Relaxed surfaces of In2AsBiS6 (P21)

Miller indices refer to the conventional cell with roughly a = 7.5 Å, b = 6.6 Å, c = 9.7 Å, beta = 101.2°. A slab's termination, or an adsorbate's site, needn't be the most stable one. Unless it was free, the lattice is the bulk crystal's, which may come from another functional.

A (001) slab with H added as an adsorbate (2 As, 2 Bi, 1 H, 4 In and 12 S atoms), relaxed in r2SCAN+rVV10 with the first 10 atoms held:
21
Lattice="6.4832 0 0 0 7.6012 0 0 0 21.0692" pbc="T T F"
S 1.118 2.617 5.969
S 1.171 6.866 6.067
S 4.482 0.905 6.202
S 4.122 4.773 6.178
As 0.085 0.953 7.21
Bi 0.031 4.745 7.355
In 3.248 2.796 7.525
In 3.305 6.677 7.705
S 2.319 0.994 9.233
S 2.245 4.717 9.221
S 5.437 2.943 9.351
S 5.504 6.552 9.382
In 0.124 0.95 10.67
In 6.397 4.775 11.054
Bi 3.177 2.908 11.191
As 3.185 6.614 11.51
S 0.809 2.807 12.41
S 1.096 6.641 12.423
S 4.247 4.949 12.662
S 4.018 0.739 12.955
H 2.882 0.804 13.686

A (001) slab (2 As, 2 Bi, 4 In and 12 S atoms), relaxed in r2SCAN+rVV10 with the first 10 atoms held:
20
Lattice="6.4832 0 0 0 7.6012 0 0 0 21.0692" pbc="T T F"
S 1.118 2.617 5.969
S 1.171 6.866 6.067
S 4.482 0.905 6.202
S 4.122 4.773 6.178
As 0.085 0.953 7.21
Bi 0.031 4.745 7.355
In 3.248 2.796 7.525
In 3.305 6.677 7.705
S 2.319 0.994 9.233
S 2.245 4.717 9.221
S 5.483 2.886 9.348
S 5.563 6.609 9.336
In 0.061 0.925 10.864
In 0.008 4.806 11.043
Bi 3.271 2.855 11.213
As 3.325 6.648 11.361
S 0.878 2.829 12.391
S 1.241 6.697 12.369
S 4.413 0.735 12.502
S 4.359 4.985 12.599
